Relaxed structures from a DFT study of SiCl4 adsorbed on TiN(111), with a full layer of NH in the places of the next N

They can include metastable forms and reference structures, such as a clean host or a free molecule. Learned potentials proposed many of the starting structures, and made any amorphous part.

A slab (Cl4H12N48O12SiTi48), relaxed in r2SCAN+rVV10 with the first 48 atoms held:
125
Lattice="10.3475 0 0 -5.1737 8.9612 0 0 0 31" pbc="T T F"
O 1.725 0 5
O 6.898 0 5
O -0.862 1.494 5
O 4.311 1.494 5
O 1.725 2.987 5
O 6.898 2.987 5
O -0.862 4.481 5
O 4.311 4.481 5
O -3.449 5.974 5
O 1.725 5.974 5
O -0.862 7.468 5
O 4.311 7.468 5
Ti 3.449 0 5.95
Ti 8.623 0 5.95
Ti 0.862 1.494 5.95
Ti 6.036 1.494 5.95
Ti -1.725 2.987 5.95
Ti 3.449 2.987 5.95
Ti 0.862 4.481 5.95
Ti 6.036 4.481 5.95
Ti -1.725 5.974 5.95
Ti 3.449 5.974 5.95
Ti -4.311 7.468 5.95
Ti 0.862 7.468 5.95
N 0 0 7.17
N 5.174 0 7.17
N 2.587 1.494 7.17
N 7.761 1.494 7.17
N 0 2.987 7.17
N 5.174 2.987 7.17
N -2.587 4.481 7.17
N 2.587 4.481 7.17
N 0 5.974 7.17
N 5.174 5.974 7.17
N -2.587 7.468 7.17
N 2.587 7.468 7.17
Ti 1.725 0 8.389
Ti 6.898 0 8.389
Ti -0.862 1.494 8.389
Ti 4.311 1.494 8.389
Ti 1.725 2.987 8.389
Ti 6.898 2.987 8.389
Ti -0.862 4.481 8.389
Ti 4.311 4.481 8.389
Ti -3.449 5.974 8.389
Ti 1.725 5.974 8.389
Ti -0.862 7.468 8.389
Ti 4.311 7.468 8.389
N 3.449 0 9.61
N 8.623 0 9.611
N 0.863 1.494 9.61
N 6.036 1.494 9.61
N -1.725 2.987 9.61
N 3.449 2.988 9.611
N 0.863 4.481 9.611
N 6.036 4.481 9.611
N -1.725 5.974 9.61
N 3.449 5.974 9.611
N -4.312 7.468 9.611
N 0.863 7.468 9.611
Ti 0.001 0.002 10.835
Ti 5.174 0.001 10.834
Ti 2.587 1.494 10.834
Ti 7.761 1.495 10.834
Ti 0 2.988 10.834
Ti 5.175 2.987 10.835
Ti -2.586 4.481 10.834
Ti 2.587 4.481 10.837
Ti -0.001 5.975 10.835
Ti 5.174 5.975 10.837
Ti -2.586 7.469 10.834
Ti 2.587 7.469 10.837
N 1.725 0.001 12.051
N 6.898 0 12.05
N -0.862 1.495 12.051
N 4.311 1.493 12.051
N 1.725 2.987 12.05
N 6.899 2.987 12.051
N -0.863 4.481 12.051
N 4.311 4.482 12.053
N -3.449 5.974 12.05
N 1.726 5.974 12.053
N -0.863 7.469 12.051
N 4.311 7.467 12.053
Ti 3.451 0.004 13.285
Ti 8.627 0.005 13.283
Ti 0.867 1.502 13.282
Ti 6.04 1.493 13.282
Ti -1.723 2.991 13.285
Ti 3.454 2.99 13.284
Ti 0.863 4.486 13.284
Ti 6.038 4.482 13.283
Ti -1.728 5.978 13.282
Ti 3.451 5.978 13.296
Ti -4.31 7.474 13.284
Ti 0.862 7.47 13.283
N 0.002 0.004 14.352
N 5.175 0 14.357
N 2.588 1.496 14.357
N 7.761 1.493 14.357
N 0.001 2.989 14.357
N 5.176 2.986 14.352
N -2.588 4.482 14.357
N 2.586 4.48 14.355
N -0.003 5.975 14.352
N 5.176 5.975 14.355
N -2.588 7.468 14.357
N 2.587 7.47 14.355
H 0.006 0.01 15.365
H 2.583 1.488 15.372
H 7.757 1.482 15.372
H -0.003 2.982 15.372
H 5.18 2.959 15.365
H 2.564 4.443 15.367
H 7.752 4.472 15.372
H -0.028 5.965 15.365
H 5.203 5.965 15.368
H -2.595 7.458 15.372
H 2.564 7.49 15.368
H -0.003 8.949 15.372
Cl 4.384 4.324 17.685
Cl 1.528 5.985 17.685
Cl 4.394 7.628 17.687
Si 3.435 5.979 18.361
Cl 3.434 5.978 20.383

A slab (Cl4H12N48O12SiTi48), relaxed in r2SCAN+rVV10 with the first 48 atoms held:
125
Lattice="10.3475 0 0 -5.1737 8.9612 0 0 0 31" pbc="T T F"
O 1.725 0 5
O 6.898 0 5
O -0.862 1.494 5
O 4.311 1.494 5
O 1.725 2.987 5
O 6.898 2.987 5
O -0.862 4.481 5
O 4.311 4.481 5
O -3.449 5.974 5
O 1.725 5.974 5
O -0.862 7.468 5
O 4.311 7.468 5
Ti 3.449 0 5.95
Ti 8.623 0 5.95
Ti 0.862 1.494 5.95
Ti 6.036 1.494 5.95
Ti -1.725 2.987 5.95
Ti 3.449 2.987 5.95
Ti 0.862 4.481 5.95
Ti 6.036 4.481 5.95
Ti -1.725 5.974 5.95
Ti 3.449 5.974 5.95
Ti -4.311 7.468 5.95
Ti 0.862 7.468 5.95
N 0 0 7.17
N 5.174 0 7.17
N 2.587 1.494 7.17
N 7.761 1.494 7.17
N 0 2.987 7.17
N 5.174 2.987 7.17
N -2.587 4.481 7.17
N 2.587 4.481 7.17
N 0 5.974 7.17
N 5.174 5.974 7.17
N -2.587 7.468 7.17
N 2.587 7.468 7.17
Ti 1.725 0 8.389
Ti 6.898 0 8.389
Ti -0.862 1.494 8.389
Ti 4.311 1.494 8.389
Ti 1.725 2.987 8.389
Ti 6.898 2.987 8.389
Ti -0.862 4.481 8.389
Ti 4.311 4.481 8.389
Ti -3.449 5.974 8.389
Ti 1.725 5.974 8.389
Ti -0.862 7.468 8.389
Ti 4.311 7.468 8.389
N 3.45 0 9.611
N 8.623 0 9.611
N 0.862 1.494 9.61
N 6.036 1.494 9.611
N -1.725 2.987 9.611
N 3.449 2.987 9.611
N 0.862 4.481 9.61
N 6.036 4.481 9.611
N -1.724 5.974 9.61
N 3.449 5.975 9.611
N -4.312 7.468 9.61
N 0.862 7.468 9.611
Ti 0.001 0.001 10.835
Ti 5.174 0.001 10.837
Ti 2.587 1.495 10.834
Ti 7.761 1.494 10.837
Ti 0.001 2.988 10.834
Ti 5.174 2.988 10.835
Ti -2.587 4.482 10.834
Ti 2.587 4.481 10.834
Ti 0 5.975 10.835
Ti 5.174 5.975 10.834
Ti -2.587 7.468 10.834
Ti 2.587 7.469 10.837
N 1.725 0 12.05
N 6.898 0 12.054
N -0.862 1.494 12.052
N 4.312 1.494 12.052
N 1.725 2.987 12.051
N 6.898 2.987 12.052
N -0.862 4.481 12.05
N 4.311 4.481 12.05
N -3.449 5.974 12.051
N 1.724 5.974 12.051
N -0.862 7.468 12.052
N 4.312 7.468 12.052
Ti 3.449 0.004 13.283
Ti 8.625 0.004 13.288
Ti 0.863 1.498 13.283
Ti 6.038 1.497 13.288
Ti -1.722 2.993 13.283
Ti 3.451 2.99 13.283
Ti 0.866 4.484 13.283
Ti 6.039 4.484 13.283
Ti -1.723 5.979 13.283
Ti 3.452 5.976 13.283
Ti -4.31 7.47 13.283
Ti 0.864 7.472 13.289
N 0.002 0.001 14.354
N 5.172 0.001 14.355
N 2.587 1.494 14.356
N 7.762 1.496 14.355
N 0 2.988 14.356
N 5.174 2.989 14.354
N -2.586 4.481 14.356
N 2.587 4.481 14.356
N 0 5.974 14.354
N 5.174 5.975 14.356
N -2.587 7.469 14.356
N 2.588 7.467 14.355
H 2.583 1.485 15.371
H 7.767 1.505 15.369
H -0.006 2.977 15.371
H 5.161 2.99 15.367
H 2.581 4.473 15.37
H 7.755 4.471 15.371
H -0.013 5.952 15.367
H 5.168 5.966 15.371
H 2.594 7.437 15.368
H -2.591 7.459 15.37
H -5.165 8.952 15.368
H -0.03 8.952 15.368
Cl 5.935 1.639 17.707
Cl 0.752 7.299 17.704
Cl 3.619 8.943 17.712
Si 1.71 8.946 18.384
Cl 1.702 8.945 20.406

A slab (Cl4H12N48O12SiTi48), relaxed in r2SCAN+rVV10 with the first 48 atoms held:
125
Lattice="10.3475 0 0 -5.1737 8.9612 0 0 0 31" pbc="T T F"
O 1.725 0 5
O 6.898 0 5
O -0.862 1.494 5
O 4.311 1.494 5
O 1.725 2.987 5
O 6.898 2.987 5
O -0.862 4.481 5
O 4.311 4.481 5
O -3.449 5.974 5
O 1.725 5.974 5
O -0.862 7.468 5
O 4.311 7.468 5
Ti 3.449 0 5.95
Ti 8.623 0 5.95
Ti 0.862 1.494 5.95
Ti 6.036 1.494 5.95
Ti -1.725 2.987 5.95
Ti 3.449 2.987 5.95
Ti 0.862 4.481 5.95
Ti 6.036 4.481 5.95
Ti -1.725 5.974 5.95
Ti 3.449 5.974 5.95
Ti -4.311 7.468 5.95
Ti 0.862 7.468 5.95
N 0 0 7.17
N 5.174 0 7.17
N 2.587 1.494 7.17
N 7.761 1.494 7.17
N 0 2.987 7.17
N 5.174 2.987 7.17
N -2.587 4.481 7.17
N 2.587 4.481 7.17
N 0 5.974 7.17
N 5.174 5.974 7.17
N -2.587 7.468 7.17
N 2.587 7.468 7.17
Ti 1.725 0 8.389
Ti 6.898 0 8.389
Ti -0.862 1.494 8.389
Ti 4.311 1.494 8.389
Ti 1.725 2.987 8.389
Ti 6.898 2.987 8.389
Ti -0.862 4.481 8.389
Ti 4.311 4.481 8.389
Ti -3.449 5.974 8.389
Ti 1.725 5.974 8.389
Ti -0.862 7.468 8.389
Ti 4.311 7.468 8.389
N 3.449 0 9.611
N 8.623 0 9.61
N 0.863 1.494 9.611
N 6.036 1.494 9.611
N -1.724 2.988 9.611
N 3.45 2.988 9.611
N 0.863 4.481 9.611
N 6.036 4.481 9.611
N -1.725 5.974 9.611
N 3.45 5.974 9.611
N -4.311 7.468 9.611
N 0.862 7.468 9.61
Ti 0.001 0.002 10.835
Ti 5.175 0.002 10.834
Ti 2.587 1.495 10.835
Ti 7.761 1.494 10.834
Ti 0.001 2.988 10.835
Ti 5.174 2.988 10.835
Ti -2.586 4.481 10.837
Ti 2.588 4.481 10.835
Ti 0.001 5.975 10.835
Ti 5.175 5.975 10.837
Ti -2.586 7.469 10.837
Ti 2.588 7.469 10.834
N 1.725 0.001 12.052
N 6.899 0.001 12.051
N -0.862 1.494 12.051
N 4.312 1.494 12.051
N 1.725 2.988 12.052
N 6.898 2.988 12.052
N -0.861 4.481 12.052
N 4.312 4.481 12.052
N -3.449 5.975 12.054
N 1.726 5.975 12.051
N -0.861 7.468 12.051
N 4.312 7.469 12.051
Ti 3.453 0.006 13.282
Ti 8.625 0.003 13.282
Ti 0.866 1.497 13.285
Ti 6.04 1.498 13.283
Ti -1.721 2.989 13.283
Ti 3.452 2.992 13.285
Ti 0.864 4.483 13.284
Ti 6.039 4.486 13.289
Ti -1.722 5.978 13.288
Ti 3.45 5.978 13.283
Ti -4.308 7.471 13.288
Ti 0.864 7.472 13.283
N 0 0.002 14.354
N 5.175 0.001 14.356
N 2.588 1.494 14.357
N 7.762 1.494 14.356
N 0.001 2.988 14.357
N 5.174 2.988 14.356
N -2.585 4.48 14.355
N 2.588 4.482 14.357
N 0.002 5.975 14.354
N 5.173 5.977 14.355
N -2.584 7.47 14.354
N 2.588 7.469 14.356
H 2.583 1.482 15.371
H 7.757 1.484 15.371
H -0.006 2.981 15.372
H 5.166 2.962 15.37
H 2.584 4.473 15.371
H 7.767 4.453 15.369
H 0.01 5.969 15.367
H 5.147 5.969 15.368
H -2.575 7.484 15.367
H 2.583 7.46 15.37
H -0.004 8.951 15.37
H 5.155 8.958 15.367
Cl 5.907 4.476 17.705
Cl -1.476 5.933 17.731
Cl -4.218 7.773 17.717
Si -3.384 6.059 18.394
Cl -3.399 6.054 20.416

A slab (Cl4H12N48O12SiTi48), relaxed in r2SCAN+rVV10 with the first 48 atoms held:
125
Lattice="10.3475 0 0 -5.1737 8.9612 0 0 0 31" pbc="T T F"
O 1.725 0 5
O 6.898 0 5
O -0.862 1.494 5
O 4.311 1.494 5
O 1.725 2.987 5
O 6.898 2.987 5
O -0.862 4.481 5
O 4.311 4.481 5
O -3.449 5.974 5
O 1.725 5.974 5
O -0.862 7.468 5
O 4.311 7.468 5
Ti 3.449 0 5.95
Ti 8.623 0 5.95
Ti 0.862 1.494 5.95
Ti 6.036 1.494 5.95
Ti -1.725 2.987 5.95
Ti 3.449 2.987 5.95
Ti 0.862 4.481 5.95
Ti 6.036 4.481 5.95
Ti -1.725 5.974 5.95
Ti 3.449 5.974 5.95
Ti -4.311 7.468 5.95
Ti 0.862 7.468 5.95
N 0 0 7.17
N 5.174 0 7.17
N 2.587 1.494 7.17
N 7.761 1.494 7.17
N 0 2.987 7.17
N 5.174 2.987 7.17
N -2.587 4.481 7.17
N 2.587 4.481 7.17
N 0 5.974 7.17
N 5.174 5.974 7.17
N -2.587 7.468 7.17
N 2.587 7.468 7.17
Ti 1.725 0 8.389
Ti 6.898 0 8.389
Ti -0.862 1.494 8.389
Ti 4.311 1.494 8.389
Ti 1.725 2.987 8.389
Ti 6.898 2.987 8.389
Ti -0.862 4.481 8.389
Ti 4.311 4.481 8.389
Ti -3.449 5.974 8.389
Ti 1.725 5.974 8.389
Ti -0.862 7.468 8.389
Ti 4.311 7.468 8.389
N 3.449 0 9.611
N 8.623 0 9.61
N 0.863 1.493 9.611
N 6.036 1.494 9.611
N -1.724 2.987 9.61
N 3.449 2.987 9.611
N 0.863 4.48 9.61
N 6.036 4.481 9.611
N -1.724 5.974 9.611
N 3.449 5.974 9.611
N -4.311 7.468 9.611
N 0.862 7.468 9.611
Ti 0 0 10.834
Ti 5.174 0.001 10.837
Ti 2.588 1.494 10.837
Ti 7.761 1.494 10.834
Ti 0 2.988 10.834
Ti 5.175 2.988 10.836
Ti -2.587 4.48 10.834
Ti 2.588 4.481 10.835
Ti 0.001 5.974 10.834
Ti 5.174 5.974 10.834
Ti -2.587 7.468 10.836
Ti 2.588 7.468 10.834
N 1.726 -0.001 12.052
N 6.898 0 12.05
N -0.863 1.494 12.05
N 4.311 1.493 12.054
N 1.725 2.987 12.05
N 6.899 2.987 12.052
N -0.862 4.48 12.05
N 4.311 4.481 12.053
N -3.449 5.973 12.05
N 1.726 5.974 12.051
N -0.863 7.468 12.052
N 4.311 7.467 12.051
Ti 3.451 0.003 13.294
Ti 8.621 0.003 13.282
Ti 0.863 1.495 13.281
Ti 6.038 1.498 13.284
Ti -1.723 2.99 13.286
Ti 3.453 2.99 13.286
Ti 0.866 4.48 13.282
Ti 6.04 4.487 13.284
Ti -1.721 5.976 13.282
Ti 3.452 5.977 13.286
Ti -4.311 7.472 13.283
Ti 0.864 7.468 13.282
N 10.345 0.001 14.351
N 2.584 1.494 14.355
N 7.76 1.493 14.357
N 0.001 2.986 14.356
N 5.175 2.988 14.356
N -2.586 4.482 14.357
N 2.587 4.48 14.358
N 0.002 5.972 14.35
N 5.176 5.976 14.358
N -2.586 7.466 14.354
N 2.586 7.468 14.357
N 0.002 8.96 14.355
H 10.329 0 15.364
H 2.563 1.501 15.368
H 7.755 1.484 15.372
H -0.001 2.974 15.371
H 5.181 2.989 15.37
H 2.583 4.472 15.372
H 7.76 4.478 15.372
H -0.001 5.954 15.364
H 5.175 5.971 15.372
H -2.609 7.423 15.366
H 2.578 7.46 15.371
H 0.021 8.947 15.369
Cl 4.18 1.466 17.705
Cl -3.749 8.6 17.723
Cl -0.79 7.132 17.754
Si -1.847 8.73 18.403
Cl -1.855 8.753 20.425

A slab (Cl4H12N48O12SiTi48), relaxed in rev-vdW-DF2 with the first 48 atoms held:
125
Lattice="10.362 0 0 -5.181 8.9737 0 0 0 31.0434" pbc="T T F"
O 1.727 0 5.007
O 6.908 0 5.007
O -0.863 1.496 5.007
O 4.317 1.496 5.007
O 1.727 2.991 5.007
O 6.908 2.991 5.007
O -0.863 4.487 5.007
O 4.317 4.487 5.007
O -3.454 5.982 5.007
O 1.727 5.982 5.007
O -0.863 7.479 5.007
O 4.317 7.479 5.007
Ti 3.454 0 5.958
Ti 8.635 0 5.958
Ti 0.863 1.496 5.958
Ti 6.045 1.496 5.958
Ti -1.727 2.991 5.958
Ti 3.454 2.991 5.958
Ti 0.863 4.487 5.958
Ti 6.045 4.487 5.958
Ti -1.727 5.982 5.958
Ti 3.454 5.982 5.958
Ti -4.317 7.479 5.958
Ti 0.863 7.479 5.958
N 0 0 7.18
N 5.181 0 7.18
N 2.591 1.496 7.18
N 7.772 1.496 7.18
N 0 2.991 7.18
N 5.181 2.991 7.18
N -2.591 4.487 7.18
N 2.591 4.487 7.18
N 0 5.982 7.18
N 5.181 5.982 7.18
N -2.591 7.479 7.18
N 2.591 7.479 7.18
Ti 1.727 0 8.401
Ti 6.908 0 8.401
Ti -0.863 1.496 8.401
Ti 4.317 1.496 8.401
Ti 1.727 2.991 8.401
Ti 6.908 2.991 8.401
Ti -0.863 4.487 8.401
Ti 4.317 4.487 8.401
Ti -3.454 5.982 8.401
Ti 1.727 5.982 8.401
Ti -0.863 7.479 8.401
Ti 4.317 7.479 8.401
N 3.454 0.001 9.624
N 8.635 0 9.624
N 0.864 1.497 9.623
N 6.045 1.496 9.623
N -1.727 2.992 9.623
N 3.454 2.992 9.624
N 0.864 4.488 9.624
N 6.044 4.487 9.624
N -1.727 5.983 9.623
N 3.454 5.983 9.624
N -4.317 7.479 9.624
N 0.864 7.479 9.624
Ti 7.772 1.498 10.849
Ti 0 2.993 10.85
Ti -2.588 4.488 10.85
Ti 0.002 0.002 10.851
Ti 5.181 0.002 10.85
Ti 2.591 1.497 10.851
Ti 5.182 2.992 10.851
Ti 2.591 4.488 10.852
Ti 0 5.984 10.851
Ti 5.182 5.984 10.852
Ti -2.588 7.48 10.851
Ti 2.591 7.48 10.852
N 1.728 0.001 12.068
N 6.908 0.001 12.066
N -0.863 1.498 12.066
N 4.318 1.496 12.068
N 1.728 2.992 12.067
N 6.909 2.992 12.067
N -0.863 4.488 12.067
N 4.318 4.488 12.069
N -3.453 5.984 12.066
N 1.728 5.984 12.069
N -0.863 7.479 12.068
N 4.318 7.478 12.068
Ti 3.456 0.003 13.301
Ti 8.638 0.005 13.295
Ti 0.868 1.502 13.299
Ti 6.048 1.496 13.298
Ti -1.725 2.994 13.3
Ti 3.459 2.994 13.301
Ti 0.864 4.491 13.298
Ti 6.047 4.489 13.297
Ti -1.729 5.986 13.299
Ti 3.457 5.987 13.308
Ti -4.316 7.485 13.299
Ti 0.863 7.48 13.3
N 0.001 0.004 14.377
N 5.183 0 14.384
N 2.592 1.498 14.384
N 7.773 1.495 14.382
N 0.001 2.993 14.383
N 5.183 2.991 14.379
N -2.591 4.488 14.383
N 2.59 4.488 14.38
N 0 5.984 14.381
N 5.182 5.983 14.379
N -2.592 7.479 14.384
N 2.593 7.481 14.377
H 10.346 0.008 15.4
H 2.586 1.491 15.408
H 7.77 1.486 15.406
H -0.004 2.988 15.407
H 5.196 2.977 15.402
H 2.574 4.462 15.403
H 7.765 4.478 15.407
H -0.014 5.964 15.405
H 5.213 5.973 15.401
H -2.595 7.47 15.408
H 2.571 7.498 15.399
H -0.003 8.969 15.408
Cl 4.185 4.286 17.778
Cl 1.732 6.534 17.821
Cl 4.911 7.533 17.806
Si 3.615 6.112 18.482
Cl 3.633 6.093 20.519

A slab (Cl4H12N48O12SiTi48), relaxed in vdW-DF2 with the first 48 atoms held:
125
Lattice="10.6041 0 0 -5.3021 9.1834 0 0 0 31.7688" pbc="T T F"
O 1.768 0 5.124
O 7.069 0 5.124
O -0.883 1.531 5.124
O 4.418 1.531 5.124
O 1.768 3.061 5.124
O 7.069 3.061 5.124
O -0.883 4.592 5.124
O 4.418 4.592 5.124
O -3.535 6.122 5.124
O 1.768 6.122 5.124
O -0.883 7.653 5.124
O 4.418 7.653 5.124
Ti 3.534 0 6.098
Ti 8.837 0 6.098
Ti 0.883 1.531 6.098
Ti 6.186 1.531 6.098
Ti -1.768 3.061 6.098
Ti 3.534 3.061 6.098
Ti 0.883 4.592 6.098
Ti 6.186 4.592 6.098
Ti -1.768 6.122 6.098
Ti 3.534 6.122 6.098
Ti -4.418 7.653 6.098
Ti 0.883 7.653 6.098
N 0 0 7.348
N 5.302 0 7.348
N 2.651 1.531 7.348
N 7.953 1.531 7.348
N 0 3.061 7.348
N 5.302 3.061 7.348
N -2.651 4.592 7.348
N 2.651 4.592 7.348
N 0 6.122 7.348
N 5.302 6.122 7.348
N -2.651 7.653 7.348
N 2.651 7.653 7.348
Ti 1.768 0 8.597
Ti 7.069 0 8.597
Ti -0.883 1.531 8.597
Ti 4.418 1.531 8.597
Ti 1.768 3.061 8.597
Ti 7.069 3.061 8.597
Ti -0.883 4.592 8.597
Ti 4.418 4.592 8.597
Ti -3.535 6.122 8.597
Ti 1.768 6.122 8.597
Ti -0.883 7.653 8.597
Ti 4.418 7.653 8.597
N 3.535 0 9.847
N 8.837 0 9.848
N 0.884 1.531 9.847
N 6.186 1.531 9.847
N -1.767 3.062 9.847
N 3.535 3.062 9.848
N 0.884 4.592 9.847
N 6.186 4.592 9.848
N -1.768 6.123 9.847
N 3.535 6.123 9.848
N -4.418 7.653 9.848
N 0.884 7.653 9.848
Ti 0.001 0.003 11.103
Ti 5.302 0.002 11.102
Ti 2.651 1.531 11.102
Ti 7.954 1.533 11.102
Ti 0 3.062 11.102
Ti 5.303 3.062 11.102
Ti -2.649 4.593 11.102
Ti 2.652 4.593 11.104
Ti -0.001 6.124 11.102
Ti 5.303 6.124 11.104
Ti -2.649 7.654 11.102
Ti 2.652 7.654 11.104
N 1.768 0.001 12.346
N 7.069 0.001 12.345
N -0.883 1.532 12.346
N 4.419 1.53 12.346
N 1.767 3.061 12.345
N 7.07 3.061 12.346
N -0.884 4.592 12.345
N 4.418 4.593 12.347
N -3.534 6.122 12.345
N 1.768 6.122 12.347
N -0.884 7.654 12.346
N 4.418 7.653 12.347
Ti 3.536 0.003 13.616
Ti 8.841 0.004 13.613
Ti 0.888 1.537 13.615
Ti 6.19 1.53 13.615
Ti -1.766 3.064 13.616
Ti 3.539 3.064 13.613
Ti 0.884 4.596 13.613
Ti 6.187 4.593 13.613
Ti -1.77 6.125 13.615
Ti 3.536 6.125 13.626
Ti -4.417 7.659 13.613
Ti 0.883 7.654 13.613
N 0.001 0.002 14.692
N 2.652 1.533 14.696
N 7.954 1.529 14.696
N 0.001 3.063 14.696
N 5.303 3.06 14.692
N 2.65 4.591 14.692
N 7.952 4.592 14.696
N -0.002 6.122 14.691
N 5.303 6.122 14.692
N -2.653 7.653 14.696
N 2.651 7.654 14.692
N 0.001 9.182 14.696
H -0.001 0.005 15.711
H 2.65 1.53 15.716
H 7.953 1.524 15.716
H -0.001 3.061 15.716
H 5.306 3.051 15.711
H 2.634 4.561 15.71
H 7.947 4.587 15.716
H -0.011 6.115 15.711
H 5.33 6.119 15.71
H -2.657 7.648 15.716
H 2.633 7.675 15.71
H -0.001 9.176 15.716
Cl 4.404 4.375 18.133
Cl 1.588 6.222 18.13
Cl 4.597 7.738 18.133
Si 3.529 6.112 18.823
Cl 3.527 6.111 20.882
